Relaxed structures from a DFT study of these cases:
- trimethoxy(phenyl)silane adsorbed on amorphous SiO2 with 4.1 OH per nm²
- the reaction O-H* + SiPh(OMe)3 → O-SiPh(OMe)2* + MeOH (SiPh(OMe)3 = trimethoxy(phenyl)silane) on amorphous SiO2 with 4.1 OH per nm²

They can include metastable forms and reference structures, such as a clean host or a free molecule. Learned potentials proposed many of the starting structures, and made any amorphous part.

A slab (C8H22O62Si30), relaxed in r2SCAN+rVV10 with the first 34 atoms held:
122
Lattice="12.0481 0 0 -0.1842 12.0409 0 0 0 32.5" pbc="T T F"
H 6.495 8.504 6
H 1.397 2.37 6.221
H 5.891 4.253 6.189
H 11.44 11.547 6.236
O 0.269 11.59 6.618
O 0.771 2.226 6.933
O 8.161 3.645 7.092
H 10.634 4.226 7.212
Si 6.606 3.958 7.436
Si 6.571 8.685 7.449
Si 0.771 0.764 7.654
O 7.192 10.182 7.744
H 2.94 4.14 7.884
Si 9.444 3.98 8.027
O 5.941 2.668 8.148
O 7.549 7.546 8.092
O 5.076 8.57 8.086
O 2.237 0.405 8.21
O 6.488 5.182 8.481
O 9.145 0.083 8.704
O 11.695 0.874 8.784
O 9.067 5.368 8.81
O 3.884 10.753 8.875
O 9.703 2.679 8.951
Si 7.654 6.183 8.968
Si 7.948 10.878 9
Si 3.326 0.06 9.346
Si 10.2 1.178 9.301
Si 4.285 9.267 9.312
O 8.806 9.659 9.647
O 2.968 8.441 9.835
O 6.863 11.426 10.101
O 5.329 9.28 10.562
O 2.308 11.819 10.685
Si 3.03 4.282 9.321
O 3.054 5.881 9.429
O 4.472 1.161 9.66
Si 5.37 2.508 9.667
O 4.393 3.741 9.997
O 1.82 3.555 10.12
O 7.338 6.411 10.545
Si 2.859 7.006 10.536
O 6.535 2.615 10.799
O 10.358 1.103 10.902
O 1.393 6.747 11.183
Si 9.171 9.489 11.225
O 11.752 3.277 11.53
O 10.639 10.046 11.526
Si 1.319 3.29 11.64
O 4.125 7.022 11.565
O 9.048 3.201 11.721
O 9.016 7.966 11.706
Si 7.086 11.505 11.712
Si 10.456 2.387 11.895
Si 4.967 8.385 11.906
O 7.974 0.868 12.039
Si 7.629 2.444 11.985
Si 7.692 7.073 11.976
Si 1.984 0.262 12.135
O 8.113 10.336 12.105
O 1.956 1.898 12.219
O 0.308 11.784 12.384
O 6.402 7.943 12.502
O 1.769 4.561 12.574
Si 1.183 6.089 12.651
O 5.825 11.4 12.73
O 4.005 9.241 12.878
Si 11.366 10.607 12.854
O 8.023 6.053 13.183
O 11.727 6.014 13.251
O 2.724 11.579 13.256
O 10.681 1.893 13.402
O 0.114 9.329 13.441
O 7.161 2.812 13.491
O 1.908 7.198 13.604
H 5.289 5.616 13.755
O 10.32 11.293 13.899
Si 3.328 10.24 13.958
H 3.599 3.977 14.441
Si 1.08 8.4 14.352
Si 5.875 11.398 14.385
Si 10.302 0.77 14.501
C 4.666 5.82 14.619
Si 8.399 6.467 14.731
O 8.727 0.97 14.841
H 7.619 8.689 14.811
O 6.175 0.86 14.943
Si 7.397 1.933 14.865
Si 11.468 6.151 14.872
O 8.34 8.056 14.938
O 2.229 9.439 14.855
O 7.067 10.428 14.918
O 4.505 10.747 14.936
H 7.964 10.781 14.865
H 2.963 1.605 14.966
C 3.711 4.891 15.014
H 5.519 7.762 14.998
O 9.9 6.047 15.11
C 4.8 7.016 15.32
O 0.097 7.576 15.363
O 0.089 4.911 15.641
O 11.24 0.946 15.791
H 11.924 1.641 15.777
O 1.386 2.673 15.772
O 7.496 5.578 15.76
H 6.547 5.762 15.777
C 2.512 1.798 15.94
H 7.51 3.852 16.029
O 7.38 2.89 16.139
C 2.863 5.153 16.093
H 2.164 0.857 16.368
Si 1.316 4.189 16.405
C 4.005 7.27 16.433
H 3.271 2.234 16.596
C 3.041 6.346 16.81
H 4.119 8.199 16.979
H 2.394 6.565 17.654
O 0.93 4.191 17.98
H 1.525 2.436 18.919
H 2.767 3.715 18.857
C 1.696 3.515 18.97
H 1.375 3.874 19.946

A slab (C8H22O62Si30), relaxed in r2SCAN+rVV10 with the first 34 atoms held:
122
Lattice="12.0481 0 0 -0.1842 12.0409 0 0 0 32.5" pbc="T T F"
H 6.495 8.504 6
H 1.397 2.37 6.221
H 5.891 4.253 6.189
H 11.44 11.547 6.236
O 0.269 11.59 6.618
O 0.771 2.226 6.933
O 8.161 3.645 7.092
H 10.634 4.226 7.212
Si 6.606 3.958 7.436
Si 6.571 8.685 7.449
Si 0.771 0.764 7.654
O 7.192 10.182 7.744
H 2.94 4.14 7.884
Si 9.444 3.98 8.027
O 5.941 2.668 8.148
O 7.549 7.546 8.092
O 5.076 8.57 8.086
O 2.237 0.405 8.21
O 6.488 5.182 8.481
O 9.145 0.083 8.704
O 11.695 0.874 8.784
O 9.067 5.368 8.81
O 3.884 10.753 8.875
O 9.703 2.679 8.951
Si 7.654 6.183 8.968
Si 7.948 10.878 9
Si 3.326 0.06 9.346
Si 10.2 1.178 9.301
Si 4.285 9.267 9.312
O 8.806 9.659 9.647
O 2.968 8.441 9.835
O 6.863 11.426 10.101
O 5.329 9.28 10.562
O 2.308 11.819 10.685
Si 3.028 4.283 9.319
O 3.056 5.881 9.426
O 4.473 1.16 9.659
Si 5.368 2.509 9.667
O 4.39 3.74 9.997
O 1.815 3.558 10.116
O 7.338 6.412 10.545
Si 2.86 7.005 10.534
O 6.53 2.619 10.802
O 10.357 1.103 10.901
O 1.392 6.748 11.174
Si 9.171 9.49 11.226
O 11.748 3.277 11.529
O 10.639 10.047 11.529
Si 1.316 3.289 11.637
O 4.125 7.022 11.564
O 9.044 3.203 11.717
O 9.015 7.967 11.707
Si 7.085 11.505 11.713
Si 10.452 2.389 11.891
Si 4.966 8.385 11.906
O 7.971 0.869 12.036
Si 7.626 2.445 11.985
Si 7.691 7.074 11.976
Si 1.986 0.262 12.137
O 8.113 10.339 12.106
O 1.954 1.898 12.213
O 0.311 11.78 12.388
O 6.401 7.943 12.503
O 1.765 4.562 12.568
Si 1.179 6.09 12.641
O 5.825 11.399 12.732
O 4.003 9.241 12.877
Si 11.368 10.605 12.858
O 11.72 6.018 13.234
O 8.024 6.054 13.183
O 2.725 11.581 13.26
O 10.67 1.894 13.398
O 0.108 9.323 13.448
O 7.161 2.811 13.492
O 1.905 7.195 13.597
H 5.279 5.592 13.756
O 10.328 11.294 13.908
Si 3.327 10.239 13.958
H 3.576 3.967 14.442
Si 1.079 8.393 14.352
Si 5.873 11.397 14.387
Si 10.295 0.772 14.499
C 4.658 5.801 14.62
Si 8.4 6.464 14.731
O 8.719 0.956 14.837
H 7.625 8.688 14.816
O 6.171 0.861 14.944
Si 7.397 1.929 14.864
Si 11.468 6.137 14.857
O 8.345 8.053 14.943
O 2.226 9.435 14.854
O 7.066 10.428 14.922
O 4.504 10.743 14.938
H 7.96 10.787 14.873
C 3.698 4.878 15.016
H 5.515 7.742 14.995
O 9.901 6.036 15.111
H 3.202 1.739 15.339
C 4.796 6.997 15.321
O 0.1 7.557 15.36
O 0.088 4.882 15.606
H 11.927 1.659 15.728
O 1.373 2.655 15.717
O 11.222 0.984 15.794
O 7.495 5.576 15.759
H 6.547 5.769 15.783
H 7.504 3.854 16.019
H 1.968 0.728 16.123
C 2.408 1.725 16.086
O 7.407 2.888 16.137
C 2.855 5.144 16.099
Si 1.323 4.162 16.381
C 4.005 7.253 16.437
C 3.038 6.334 16.817
H 4.126 8.18 16.983
H 2.828 1.963 17.066
H 2.4 6.55 17.668
O 1.026 4.102 17.971
H 10.997 4.158 18.142
H 11.719 2.536 18.239
C 11.853 3.587 18.509
H 11.905 3.674 19.592
